Relaxed structures from a DFT study of Cr on B's site in free-standing monolayer h-BN

They can include metastable forms and reference structures, such as a clean host or a free molecule. Learned potentials proposed many of the starting structures, and made any amorphous part.

A slab (B80CrN81, charge -1, net moment 4 μB), relaxed in r2SCAN+rVV10:
162
Lattice="22.4948 0 0 -11.2474 19.4811 0 0 0 16" pbc="T T F"
N -2.501 10.1 6.945
N -0.001 10.1 6.921
N 2.498 10.1 6.922
B -1.251 10.821 6.918
B 1.248 10.821 6.906
B 3.748 10.822 6.927
N -3.751 12.266 6.946
N -1.252 12.265 6.897
N 1.248 12.265 6.885
N 3.748 12.265 6.914
B -2.502 12.987 6.92
B -0.002 12.986 6.887
B 2.499 12.987 6.898
N -2.502 14.43 6.926
N -0.002 14.43 6.889
N 2.498 14.429 6.904
B -1.252 15.152 6.913
B 1.249 15.152 6.902
N -1.251 16.595 6.933
N 1.248 16.594 6.924
B -0.001 17.316 6.939
B 9.996 -0.001 7
B 12.498 -0.001 6.998
N 9.998 1.443 7.026
N 12.499 1.442 7.028
B 11.248 2.163 7.031
N 11.249 3.607 7.046
N 9.998 5.772 7.049
B 8.747 6.493 7.047
N -3.749 7.935 7.028
N -1.25 7.935 7.011
N 1.249 7.936 7
N 3.749 7.937 6.998
N 6.248 7.936 7.012
N 8.748 7.937 7.034
N 16.248 7.935 7.046
B -4.997 8.656 7.019
B -2.499 8.655 6.992
B -0.001 8.654 6.974
B 2.498 8.655 6.97
B 4.998 8.657 6.985
B 7.498 8.659 7.016
B 9.998 8.661 7.049
B 14.998 8.659 7.046
N -5 10.101 6.989
N 4.998 10.101 6.954
N 7.499 10.102 7.01
N 14.996 10.103 7.042
B -6.249 10.825 7.017
B -3.75 10.822 6.957
B 6.248 10.824 6.981
N -6.25 12.266 7.026
N 6.247 12.264 6.987
B -5.002 12.99 6.992
B 4.999 12.988 6.956
N -5.001 14.431 7.014
N 4.996 14.429 6.976
B -3.753 15.153 6.98
B 3.749 15.152 6.951
N -3.75 16.595 7.009
N 3.746 16.594 6.983
B -2.503 17.317 6.982
B 2.5 17.316 6.967
N -2.499 18.759 7.012
N 0 18.759 6.969
N 2.498 18.759 7.003
B 7.496 -0.001 7.085
N 7.497 1.443 7.108
N 15 1.442 7.115
B 8.744 2.163 7.066
B 13.753 2.162 7.074
N 8.748 3.607 7.069
N 13.75 3.606 7.084
B 7.494 4.327 7.096
B 9.997 4.328 7.052
B 12.5 4.327 7.061
B 15.004 4.325 7.119
N 2.502 5.778 7.133
N 4.998 5.771 7.099
N 7.498 5.772 7.064
N 12.499 5.772 7.059
N 14.999 5.77 7.091
N 17.499 5.767 7.132
B -3.745 6.489 7.103
B -1.248 6.489 7.107
B 1.249 6.49 7.097
B 3.748 6.493 7.074
B 6.245 6.491 7.056
B 11.249 6.494 7.052
B 13.75 6.492 7.067
B 16.252 6.489 7.088
N 11.248 7.938 7.053
N 13.748 7.937 7.056
B 12.498 8.661 7.061
N 9.998 10.103 7.068
N 12.497 10.103 7.081
B 8.749 10.829 7.056
B 11.247 10.83 7.104
B 13.746 10.829 7.079
N 8.748 12.269 7.096
N 13.745 12.27 7.121
B -7.5 12.992 7.097
B 7.497 12.989 7.063
N -7.498 14.43 7.15
N 7.493 14.425 7.114
B -6.252 15.156 7.108
B 6.248 15.152 7.071
N 6.241 16.59 7.134
B -5.003 17.317 7.106
B 4.999 17.315 7.078
N -4.993 18.759 7.144
N 4.992 18.757 7.127
B 3.751 19.479 7.079
B 6.24 2.162 7.191
B 16.258 2.158 7.208
N 6.249 3.608 7.16
N 16.249 3.605 7.188
B 4.992 4.324 7.186
B 17.507 4.319 7.217
N -2.5 5.773 7.154
N 0.001 5.775 7.164
N 11.247 12.269 7.17
B 9.998 12.999 7.189
B 12.494 13 7.203
N -6.246 16.594 7.169
B 5.004 -0.001 7.292
N 5.001 1.444 7.31
N 17.498 1.44 7.325
N 3.751 3.609 7.306
N 18.749 3.602 7.336
B -2.495 4.328 7.301
B 0.002 4.332 7.347
B 2.501 4.336 7.285
N 9.996 14.432 7.308
N 12.494 14.434 7.321
B 8.74 15.15 7.269
B -8.748 15.156 7.294
B -7.496 17.317 7.348
B 7.49 17.311 7.322
B 6.245 19.475 7.283
B 3.736 2.158 7.436
N -1.255 3.625 7.429
N 1.264 3.637 7.43
B 11.243 15.173 7.449
N -8.737 16.581 7.424
N 8.725 16.57 7.406
N -7.469 18.758 7.434
N 7.468 18.751 7.414
B 18.765 2.149 7.465
N 19.989 1.44 7.733
N 2.512 1.452 7.696
N 11.24 16.587 7.717
B -1.24 2.198 7.778
B 1.254 2.216 7.781
B -9.968 17.306 7.762
B 9.941 17.302 7.776
B 8.712 19.437 7.785
B -8.706 19.461 7.775
N 0.012 1.645 8.14
N -9.828 18.67 8.117
N 9.816 18.649 8.157
Cr 0.068 0.033 9.115

A slab (B80CrN81, charge -1, net moment 4 μB), relaxed in HSE06:
162
Lattice="22.4557 0 0 -11.2278 19.4472 0 0 0 16" pbc="T T F"
N 1.246 12.245 6.847
N 3.744 7.925 6.943
B -0.001 8.64 6.946
B 2.494 8.641 6.919
B 4.991 8.643 6.934
N -0.002 10.083 6.893
N 2.494 10.084 6.872
N 4.991 10.084 6.902
B -1.249 10.803 6.907
B 1.246 10.803 6.867
B 3.743 10.804 6.875
B 6.239 10.806 6.937
N -1.25 12.245 6.886
N 3.742 12.245 6.863
N 6.237 12.244 6.943
B -2.498 12.966 6.924
B -0.002 12.965 6.863
B 2.495 12.966 6.853
B 4.991 12.966 6.906
N -2.498 14.406 6.929
N -0.002 14.406 6.867
N 2.494 14.406 6.862
N 4.989 14.405 6.929
B -1.251 15.127 6.903
B 1.247 15.127 6.872
B 3.744 15.127 6.908
N -1.25 16.567 6.923
N 1.246 16.567 6.899
N 3.741 16.566 6.948
B -0.001 17.287 6.923
B 2.497 17.287 6.941
B 9.98 0 6.991
B 12.478 0 6.99
N 9.982 1.441 7.017
N 12.48 1.44 7.03
B 11.231 2.159 7.03
N 11.232 3.601 7.05
B 9.982 4.32 7.047
N 4.991 5.762 7.049
N 7.487 5.763 7.033
N 9.983 5.762 7.045
B 3.743 6.483 7.02
B 6.236 6.481 7.013
B 8.734 6.483 7.029
N -1.248 7.922 7
N 1.247 7.924 6.956
N 6.239 7.923 6.967
N 8.735 7.924 7.017
B -2.495 8.64 6.998
B 7.486 8.645 6.984
B 9.982 8.646 7.049
N -4.99 10.084 7.023
N -2.496 10.083 6.95
N 7.487 10.086 6.978
B -3.744 10.804 6.977
B 8.735 10.81 7.04
N -3.745 12.245 6.965
B -4.993 12.968 7.022
B 7.485 12.967 7.03
N -4.993 14.407 7.041
B -3.748 15.128 6.993
B 6.238 15.127 7.033
N -3.745 16.567 7.016
B -2.499 17.287 6.978
N -2.495 18.728 7.004
N 0.001 18.728 6.958
N 2.496 18.727 6.99
B 7.483 0 7.077
B 14.976 -0.002 7.076
N 7.485 1.441 7.091
N 14.978 1.439 7.13
B 8.73 2.159 7.051
B 13.733 2.158 7.088
N 6.239 3.603 7.128
N 8.735 3.602 7.053
N 13.729 3.6 7.109
B 4.985 4.318 7.145
B 7.483 4.32 7.068
B 12.482 4.319 7.078
N 0.001 5.767 7.14
N 2.5 5.771 7.081
N 12.479 5.761 7.082
N 14.975 5.759 7.131
B -3.737 6.477 7.129
B -1.246 6.478 7.1
B 1.247 6.48 7.055
B 11.231 6.483 7.063
B 13.729 6.481 7.101
B 16.226 6.476 7.129
N -3.742 7.921 7.052
N 11.23 7.924 7.067
N 13.726 7.923 7.093
N 16.221 7.92 7.088
B -4.988 8.641 7.053
B 12.478 8.646 7.089
B 14.974 8.643 7.088
N 9.982 10.086 7.07
N 12.476 10.086 7.112
N 14.971 10.085 7.086
B -6.238 10.806 7.057
B 11.229 10.811 7.123
B 13.723 10.811 7.12
N -6.239 12.246 7.066
N 8.734 12.248 7.081
B -7.488 12.971 7.14
N 7.48 14.399 7.081
B -6.243 15.131 7.141
N 6.231 16.562 7.106
B -4.996 17.288 7.115
B 4.992 17.286 7.052
N -4.986 18.728 7.142
N 4.987 18.725 7.117
B 6.23 2.159 7.167
B 16.235 2.153 7.239
N 16.225 3.597 7.228
B 2.499 4.332 7.241
B 14.981 4.316 7.155
N -2.494 5.763 7.169
N 17.471 5.756 7.171
N 11.227 12.247 7.193
N 13.721 12.249 7.164
B 9.981 12.977 7.196
B 12.471 12.979 7.239
N -7.486 14.405 7.193
N -6.238 16.567 7.192
B 4.993 0 7.285
N 4.992 1.444 7.291
N 3.747 3.606 7.268
B -2.487 4.32 7.328
B 0.003 4.326 7.334
B 17.481 4.308 7.259
N 9.978 14.406 7.321
B -8.734 15.131 7.338
B 8.723 15.121 7.261
B 7.476 17.279 7.321
B 6.237 19.439 7.295
N 17.474 1.436 7.362
B 3.731 2.158 7.417
N -1.25 3.621 7.449
N 1.266 3.638 7.399
N 18.721 3.592 7.38
N 12.47 14.41 7.362
N 8.704 16.535 7.412
B -7.488 17.29 7.37
N -7.459 18.729 7.436
N 7.455 18.715 7.432
B 18.742 2.14 7.518
B 11.22 15.149 7.486
N -8.725 16.553 7.467
N 2.512 1.459 7.697
N 19.963 1.43 7.806
B -1.222 2.202 7.834
B 1.255 2.228 7.782
N 11.212 16.558 7.772
B -9.954 17.281 7.805
B -8.697 19.434 7.77
B 9.9 17.251 7.859
B 8.683 19.387 7.875
N -9.818 18.653 8.126
N 0.035 1.672 8.196
N 9.73 18.562 8.327
Cr 0.038 0.006 9.153

A slab (B80CrN81, charge -1, net moment 2 μB), relaxed in HSE06:
162
Lattice="22.4557 0 0 -11.2278 19.4472 0 0 0 16" pbc="T T F"
Cr 0.001 0.001 6.953
N 0 1.608 7.901
N -9.835 18.643 7.9
N 9.835 18.643 7.898
B -1.244 2.2 8.224
B 1.244 2.2 8.224
B -9.944 17.27 8.224
B 9.944 17.27 8.222
B -8.7 19.424 8.222
B 8.7 19.424 8.222
N 2.502 1.445 8.275
N 19.953 1.445 8.274
N 11.228 16.558 8.275
B 3.73 2.153 8.512
B 18.726 2.153 8.513
N -1.256 3.624 8.537
N 1.256 3.624 8.537
B 11.228 15.141 8.514
N -8.717 16.547 8.535
N 8.716 16.547 8.533
N -7.46 18.722 8.533
N 7.461 18.722 8.533
N 4.99 1.44 8.634
N 17.466 1.441 8.635
N 3.742 3.601 8.636
N 18.714 3.601 8.637
B 0 4.327 8.612
N 9.981 14.406 8.637
N 12.475 14.406 8.638
B -7.48 17.284 8.609
B 7.48 17.284 8.608
B 6.229 2.157 8.747
B 16.227 2.157 8.748
B -2.494 4.326 8.662
B 2.494 4.325 8.661
B 4.983 4.315 8.748
B 17.473 4.316 8.749
B 9.982 12.974 8.749
B -8.729 15.124 8.662
B 8.728 15.124 8.659
B -6.234 19.444 8.658
B 6.234 19.444 8.659
N 7.483 1.44 8.83
N 14.973 1.44 8.832
N 6.236 3.6 8.774
N 16.22 3.6 8.776
B 7.48 4.319 8.839
B 14.976 4.319 8.84
N -2.497 5.766 8.803
N 0 5.767 8.783
N 2.497 5.766 8.803
N 4.989 5.76 8.831
N 17.467 5.76 8.832
B -1.247 6.48 8.842
B 1.247 6.48 8.842
B 11.228 10.81 8.84
N 8.734 12.247 8.831
N 11.228 12.246 8.776
N 13.722 12.247 8.833
B 12.474 12.974 8.75
N -7.482 14.402 8.803
N 7.482 14.402 8.8
B -6.239 15.127 8.84
B 6.239 15.127 8.838
N -6.233 16.564 8.78
N 6.233 16.564 8.778
B -4.992 17.286 8.839
B 4.992 17.286 8.838
N -4.985 18.726 8.799
N 4.986 18.726 8.8
B 7.483 -0.001 8.854
B 9.979 0 8.939
B 12.477 0 8.939
B 14.973 -0.001 8.855
N 9.979 1.44 8.915
N 12.477 1.44 8.916
B 8.728 2.159 8.873
B 11.228 2.16 8.913
B 13.728 2.159 8.874
N 8.731 3.601 8.869
N 11.228 3.601 8.901
N 13.724 3.601 8.871
B 9.979 4.32 8.89
B 12.477 4.32 8.891
N 7.484 5.761 8.868
N 9.98 5.762 8.893
N 12.476 5.762 8.894
N 14.972 5.761 8.87
B -3.741 6.481 8.856
B 3.741 6.481 8.855
B 6.234 6.479 8.872
B 8.731 6.482 8.889
B 11.228 6.482 8.895
B 13.725 6.482 8.89
B 16.222 6.479 8.874
N -3.743 7.923 8.929
N -1.248 7.923 8.936
N 1.248 7.923 8.935
N 3.743 7.923 8.927
N 6.237 7.922 8.913
N 8.732 7.923 8.899
N 11.228 7.924 8.893
N 13.723 7.923 8.901
N 16.219 7.922 8.915
B -4.989 8.642 8.939
B 4.989 8.642 8.937
B 7.484 8.644 8.91
B 9.98 8.645 8.889
B 12.476 8.645 8.89
B 14.972 8.644 8.913
N 7.486 10.085 8.913
N 9.98 10.085 8.869
N 12.475 10.085 8.87
N 14.97 10.085 8.916
B -6.238 10.805 8.939
B 6.238 10.805 8.937
B 8.733 10.809 8.872
B 13.722 10.809 8.875
N -6.237 12.244 8.929
N 6.237 12.244 8.926
B -7.485 12.967 8.857
B 7.485 12.967 8.854
N -4.99 14.405 8.934
N 4.99 14.405 8.932
N -3.742 16.566 8.933
N 3.742 16.566 8.933
N -2.495 18.727 8.927
N 2.495 18.727 8.928
B -2.494 8.641 8.959
B 0 8.641 8.965
B 2.494 8.641 8.958
N -4.99 10.084 8.968
N -2.495 10.083 9.005
N 0 10.083 9.017
N 2.495 10.083 9.004
N 4.99 10.083 8.965
B -3.743 10.804 8.995
B -1.248 10.803 9.025
B 1.248 10.803 9.024
B 3.743 10.804 8.993
N -3.743 12.244 9.005
N -1.248 12.244 9.044
N 1.248 12.244 9.044
N 3.743 12.244 9.003
B -4.991 12.966 8.958
B -2.496 12.965 9.024
B 0 12.965 9.047
B 2.496 12.965 9.023
B 4.991 12.966 8.956
N -2.495 14.405 9.016
N 0 14.405 9.044
N 2.495 14.405 9.015
B -3.744 15.127 8.963
B -1.248 15.126 9.024
B 1.248 15.126 9.023
B 3.744 15.127 8.962
N -1.248 16.566 9.004
N 1.248 16.566 9.003
B -2.497 17.287 8.957
B 0 17.287 8.994
B 2.497 17.287 8.957
N 0 18.727 8.967

A slab (B80CrN81, charge -2, net moment 3 μB), relaxed in r2SCAN+rVV10:
162
Lattice="22.4948 0 0 -11.2474 19.4811 0 0 0 16" pbc="T T F"
Cr 0.05 0.026 6.911
N 0.005 1.637 7.869
N -9.839 18.669 7.887
N 9.846 18.667 7.909
B -1.244 2.202 8.231
B 1.252 2.214 8.211
B -9.967 17.301 8.242
B 9.953 17.304 8.249
B 8.719 19.447 8.243
B -8.709 19.461 8.214
N 19.989 1.444 8.282
N 2.509 1.45 8.281
N 11.244 16.585 8.294
B 3.738 2.158 8.534
B 18.761 2.154 8.537
N 1.262 3.635 8.549
B 11.245 15.168 8.547
N -7.471 18.757 8.542
N -1.256 3.628 8.563
B 0.002 4.334 8.636
N -8.735 16.579 8.563
N 8.729 16.573 8.579
B -7.494 17.316 8.63
N 7.472 18.753 8.573
B 5.004 -0.001 8.677
N 5 1.444 8.658
N 17.498 1.442 8.668
N 3.751 3.608 8.662
N 18.748 3.605 8.663
B -2.496 4.331 8.692
B 2.501 4.336 8.686
N 9.997 14.431 8.679
N 12.496 14.432 8.67
B 8.742 15.149 8.709
B -8.746 15.153 8.693
B 7.492 17.312 8.657
B 6.245 19.476 8.7
B 6.241 2.162 8.777
B 16.256 2.16 8.783
N 6.248 3.607 8.808
N 16.249 3.606 8.807
B 4.993 4.324 8.782
B 17.505 4.321 8.779
N -2.5 5.774 8.836
N 0.001 5.776 8.815
N 2.502 5.777 8.837
N 11.247 12.268 8.816
B 9.999 12.997 8.794
B 12.495 12.997 8.786
N -7.497 14.429 8.833
N -6.245 16.594 8.806
N 6.243 16.591 8.834
N -4.994 18.759 8.825
N 4.993 18.758 8.846
B 7.497 -0.001 8.884
B 14.998 -0.002 8.898
N 7.497 1.443 8.861
N 9.997 1.443 8.949
N 15 1.442 8.87
B 8.744 2.163 8.907
B 11.248 2.163 8.948
B 13.752 2.162 8.911
N 8.748 3.607 8.905
N 11.248 3.607 8.936
N 13.749 3.607 8.904
B 7.495 4.327 8.876
B 9.997 4.328 8.927
B 12.5 4.328 8.925
B 15.002 4.326 8.873
N 4.998 5.77 8.87
N 7.498 5.771 8.909
N 9.998 5.772 8.932
N 12.499 5.772 8.929
N 14.999 5.771 8.902
N 17.499 5.769 8.863
B -3.746 6.491 8.888
B -1.248 6.491 8.877
B 1.25 6.492 8.878
B 3.748 6.493 8.895
B 6.246 6.491 8.915
B 8.747 6.493 8.931
B 11.248 6.494 8.933
B 13.75 6.493 8.924
B 16.251 6.49 8.905
N 8.748 7.937 8.944
N 11.248 7.937 8.932
N 13.748 7.937 8.934
N 16.248 7.935 8.946
B 9.998 8.66 8.932
B 12.498 8.66 8.927
B 14.998 8.659 8.944
N 9.998 10.103 8.914
N 12.497 10.103 8.907
N 14.996 10.102 8.947
B 8.749 10.827 8.922
B 11.248 10.828 8.881
B 13.746 10.828 8.909
N 8.749 12.268 8.881
N 13.746 12.269 8.866
B -7.499 12.991 8.888
B 7.498 12.989 8.908
N 7.494 14.425 8.855
B -6.251 15.155 8.87
B 6.248 15.152 8.895
B -5.001 17.317 8.866
B 5 17.316 8.891
B 9.997 0 8.973
B 12.498 -0.001 8.978
N 12.499 1.443 8.952
N -3.749 7.936 8.961
N -1.25 7.936 8.972
N 1.25 7.937 8.975
N 3.75 7.937 8.972
N 6.249 7.936 8.96
B -4.997 8.657 8.97
B -2.499 8.656 8.993
B 0 8.655 9.004
B 2.499 8.656 9.002
B 4.998 8.657 8.985
B 7.498 8.659 8.958
N -4.999 10.101 8.998
N -2.5 10.1 9.039
N 4.999 10.101 9.017
N 7.499 10.102 8.964
B -6.249 10.824 8.97
B -3.75 10.822 9.027
B 3.749 10.822 9.044
B 6.249 10.823 8.99
N -6.249 12.266 8.959
N -3.75 12.266 9.036
N 6.248 12.265 8.981
B -5.001 12.989 8.989
B 4.999 12.988 9.012
N -5 14.431 8.964
N 4.997 14.429 8.989
B -3.752 15.153 8.995
B 3.75 15.152 9.016
N -3.75 16.595 8.963
N -1.251 16.595 9.04
N 1.249 16.595 9.048
N 3.748 16.594 8.985
B -2.502 17.317 8.99
B -0.001 17.317 9.034
B 2.5 17.316 9.004
N -2.499 18.76 8.96
N 0 18.76 9.005
N 2.499 18.759 8.971
N 0 10.1 9.057
N 2.499 10.1 9.05
B -1.25 10.821 9.062
B 1.249 10.821 9.068
N -1.251 12.265 9.081
N 1.249 12.265 9.089
N 3.749 12.265 9.055
B -2.501 12.988 9.059
B -0.001 12.987 9.088
B 2.499 12.987 9.073
N -2.501 14.431 9.05
N -0.001 14.43 9.085
N 2.499 14.43 9.066
B -1.251 15.152 9.061
B 1.25 15.152 9.069

A slab (B80CrN81, charge -2, net moment 5 μB), relaxed in r2SCAN+rVV10:
162
Lattice="22.4948 0 0 -11.2474 19.4811 0 0 0 16" pbc="T T F"
Cr 0.058 0.031 6.893
N 0.008 1.642 7.862
N -9.835 18.67 7.88
N 9.833 18.659 7.881
B -1.242 2.2 8.226
B 1.253 2.216 8.212
B -9.968 17.304 8.236
B 9.947 17.303 8.238
B 8.716 19.442 8.231
B -8.708 19.462 8.213
N 19.989 1.442 8.276
N 2.511 1.452 8.286
N 11.242 16.586 8.287
B 3.737 2.158 8.544
B 18.763 2.152 8.536
B 11.244 15.17 8.546
N -7.47 18.757 8.546
N -1.255 3.626 8.568
N 1.263 3.636 8.559
B 0.002 4.333 8.644
N -8.736 16.58 8.563
N 8.726 16.571 8.585
B -7.495 17.317 8.633
N 7.469 18.752 8.579
B 5.004 -0.001 8.686
N 5 1.444 8.669
N 17.498 1.441 8.673
N 3.751 3.609 8.675
N 18.748 3.604 8.663
B -2.495 4.329 8.695
B 2.501 4.336 8.699
N 9.996 14.431 8.684
N 12.495 14.433 8.668
B 8.741 15.149 8.718
B -8.747 15.155 8.693
B 7.491 17.312 8.668
B 6.245 19.475 8.71
B 6.241 2.162 8.79
B 16.257 2.159 8.789
N 6.249 3.607 8.822
N 16.249 3.605 8.809
B 4.993 4.324 8.796
B 17.506 4.32 8.78
N -2.499 5.773 8.84
N 0.001 5.776 8.825
N 11.247 12.268 8.818
B 9.998 12.998 8.8
B 12.495 12.999 8.785
N -7.497 14.429 8.834
N -6.246 16.594 8.811
N -4.993 18.759 8.836
B 7.496 -0.001 8.897
N 7.497 1.443 8.875
N 15 1.442 8.88
B 8.744 2.163 8.921
B 13.753 2.162 8.921
N 8.748 3.607 8.917
N 11.249 3.607 8.946
N 13.749 3.606 8.91
B 7.495 4.327 8.889
B 9.997 4.328 8.937
B 12.5 4.327 8.932
B 15.003 4.325 8.876
N 2.502 5.778 8.852
N 4.998 5.771 8.885
N 7.498 5.772 8.922
N 9.998 5.772 8.94
N 12.499 5.772 8.932
N 14.999 5.77 8.902
N 17.499 5.768 8.863
B -3.746 6.49 8.891
B -1.248 6.49 8.884
B 1.249 6.491 8.891
B 3.748 6.493 8.911
B 6.246 6.491 8.93
B 8.747 6.493 8.941
B 11.248 6.494 8.938
B 13.75 6.492 8.925
B 16.252 6.489 8.905
N 11.248 7.937 8.936
N 13.748 7.937 8.934
N 16.248 7.935 8.945
B 9.998 8.661 8.938
B 12.498 8.661 8.927
B 14.998 8.659 8.943
N 9.998 10.103 8.919
N 12.497 10.103 8.907
N 14.996 10.102 8.945
B 8.749 10.828 8.931
B 11.247 10.829 8.883
B 13.746 10.829 8.907
N 8.749 12.268 8.891
N 13.745 12.269 8.865
B -7.5 12.992 8.888
B 7.497 12.989 8.923
N 7.493 14.425 8.871
B -6.251 15.155 8.874
B 6.248 15.152 8.915
N 6.242 16.591 8.852
B -5.002 17.317 8.875
B 4.999 17.316 8.91
N 4.993 18.757 8.862
B 3.751 19.479 8.913
B 9.996 0 8.989
B 12.498 -0.001 8.994
N 9.997 1.443 8.963
N 12.499 1.443 8.965
B 11.248 2.163 8.96
N -3.749 7.935 8.963
N -1.25 7.936 8.98
N 1.25 7.936 8.99
N 3.75 7.937 8.989
N 6.249 7.936 8.975
N 8.748 7.937 8.953
B -4.997 8.657 8.971
B -2.499 8.655 8.999
B 0 8.655 9.016
B 2.498 8.656 9.019
B 4.998 8.657 9.002
B 7.498 8.659 8.97
N -4.999 10.101 8.999
N -2.5 10.1 9.046
N 4.999 10.101 9.034
N 7.499 10.102 8.977
B -6.249 10.824 8.97
B -3.75 10.822 9.031
B 6.248 10.823 9.006
N -6.249 12.266 8.959
N -3.751 12.266 9.042
N 6.247 12.264 8.999
B -5.001 12.99 8.993
B 4.999 12.988 9.032
N -5 14.431 8.97
N 4.997 14.429 9.011
B -3.752 15.153 9.005
B 3.75 15.152 9.038
N -3.75 16.595 8.975
N 3.747 16.594 9.007
B -2.502 17.317 9.005
B 2.5 17.316 9.025
N -2.499 18.76 8.974
N 0 18.759 9.022
N 2.498 18.759 8.989
N -0.001 10.1 9.07
N 2.499 10.1 9.068
B -1.251 10.821 9.073
B 1.249 10.821 9.085
B 3.749 10.822 9.063
N -1.251 12.265 9.094
N 1.248 12.265 9.107
N 3.748 12.265 9.076
B -2.502 12.988 9.069
B -0.001 12.987 9.105
B 2.499 12.987 9.094
N -2.501 14.43 9.062
N -0.002 14.43 9.103
N 2.498 14.43 9.087
B -1.252 15.152 9.077
B 1.249 15.152 9.089
N -1.251 16.595 9.056
N 1.248 16.595 9.068
B -0.001 17.317 9.052

A slab (B80CrN81, charge -2, net moment 5 μB), relaxed in HSE06:
162
Lattice="22.4557 0 0 -11.2278 19.4472 0 0 0 16" pbc="T T F"
N 1.245 12.245 6.847
N 1.246 7.924 6.943
N 3.743 7.925 6.937
B -0.002 8.64 6.932
B 2.494 8.641 6.911
B 4.991 8.642 6.93
N -2.498 10.083 6.933
N -0.003 10.083 6.881
N 2.494 10.084 6.866
N 4.99 10.084 6.898
B -1.251 10.803 6.895
B 1.246 10.803 6.861
B 3.743 10.803 6.872
B 6.239 10.804 6.933
N -1.251 12.245 6.88
N 3.741 12.245 6.864
N 6.236 12.243 6.939
B -2.5 12.966 6.919
B -0.003 12.965 6.865
B 2.494 12.966 6.858
B 4.991 12.966 6.909
N -2.499 14.407 6.931
N -0.003 14.406 6.876
N 2.493 14.406 6.874
N 4.988 14.405 6.936
B -1.252 15.127 6.913
B 1.246 15.127 6.887
B 3.743 15.128 6.922
N -1.251 16.567 6.941
N 1.246 16.567 6.92
B -0.002 17.288 6.946
B 9.979 0.001 7.017
B 12.478 0 7.017
N 9.981 1.44 7.044
N 7.486 5.762 7.042
B 1.246 6.48 7.043
B 3.743 6.483 7.017
B 6.236 6.479 7.017
B 8.733 6.481 7.034
N -3.743 7.921 7.031
N -1.249 7.922 6.981
N 6.238 7.922 6.966
N 8.734 7.923 7.014
B -4.99 8.64 7.033
B -2.496 8.64 6.979
B 7.486 8.643 6.981
B 9.982 8.644 7.041
N -4.991 10.083 7.001
N 7.486 10.084 6.971
B -6.24 10.805 7.036
B -3.746 10.804 6.96
B 8.735 10.808 7.028
N -6.24 12.245 7.046
N -3.746 12.245 6.952
B -4.995 12.968 7.009
B 7.485 12.965 7.023
N -4.994 14.407 7.034
B -3.749 15.128 6.995
B 6.238 15.126 7.038
N -3.747 16.567 7.026
N 3.741 16.566 6.967
B -2.5 17.288 6.996
B 2.496 17.288 6.964
N -2.496 18.727 7.028
N 0 18.727 6.985
N 2.496 18.727 7.015
B 7.481 0 7.099
B 14.975 -0.001 7.098
N 7.483 1.441 7.115
N 12.479 1.44 7.055
N 14.978 1.438 7.148
B 8.729 2.16 7.075
B 11.23 2.16 7.054
B 13.732 2.158 7.107
N 6.238 3.602 7.144
N 8.733 3.601 7.073
N 11.231 3.6 7.068
N 13.728 3.599 7.121
B 7.483 4.319 7.084
B 9.981 4.32 7.062
B 12.48 4.319 7.09
N 0 5.767 7.124
N 2.499 5.771 7.073
N 4.99 5.761 7.053
N 9.982 5.761 7.053
N 12.479 5.76 7.084
N 14.975 5.758 7.127
B -3.739 6.477 7.112
B -1.247 6.478 7.082
B 11.23 6.481 7.064
B 13.727 6.479 7.095
B 16.225 6.475 7.118
N 11.23 7.923 7.06
N 13.725 7.921 7.08
N 16.22 7.919 7.07
B 12.477 8.644 7.075
B 14.972 8.642 7.07
N 9.981 10.085 7.055
N 12.476 10.085 7.092
N 14.97 10.084 7.063
B 11.228 10.809 7.104
B 13.721 10.809 7.097
N 8.733 12.246 7.066
N 13.72 12.248 7.14
B -7.489 12.969 7.12
N 7.479 14.398 7.077
B -6.244 15.13 7.134
N 6.231 16.562 7.115
B -4.998 17.289 7.125
B 4.992 17.287 7.069
N 4.987 18.725 7.136
B 6.228 2.159 7.187
N 16.225 3.597 7.232
B 2.498 4.333 7.24
B 4.984 4.317 7.155
B 14.98 4.316 7.159
N -2.495 5.763 7.151
N 17.471 5.755 7.159
N 11.227 12.246 7.169
B 9.981 12.974 7.177
B 12.471 12.976 7.215
N -7.487 14.405 7.178
N -6.24 16.567 7.193
N -4.988 18.728 7.159
B 4.99 0 7.301
N 4.989 1.444 7.309
B 16.235 2.153 7.25
N 3.745 3.605 7.276
B -2.489 4.321 7.317
B 0.002 4.328 7.325
B 17.48 4.308 7.255
N 9.977 14.404 7.302
N 12.47 14.408 7.339
B -8.735 15.128 7.323
B 8.723 15.118 7.252
B 7.477 17.279 7.325
B 6.238 19.44 7.308
N 17.475 1.436 7.371
B 3.728 2.158 7.431
N -1.251 3.623 7.441
N 1.264 3.639 7.395
N 18.721 3.592 7.376
N 8.705 16.533 7.405
B -7.49 17.289 7.371
N -7.464 18.729 7.444
N 7.458 18.716 7.438
B 18.743 2.141 7.521
B 11.22 15.144 7.464
N -8.726 16.551 7.458
N 2.507 1.459 7.711
N 19.967 1.432 7.809
B -1.221 2.21 7.845
B 1.252 2.235 7.798
N 11.213 16.552 7.75
B 9.905 17.247 7.839
B -9.957 17.276 7.794
B -8.704 19.434 7.776
B 8.69 19.39 7.868
N -9.827 18.647 8.121
N 0.033 1.692 8.231
N 9.746 18.562 8.298
Cr -11.194 19.442 9.153
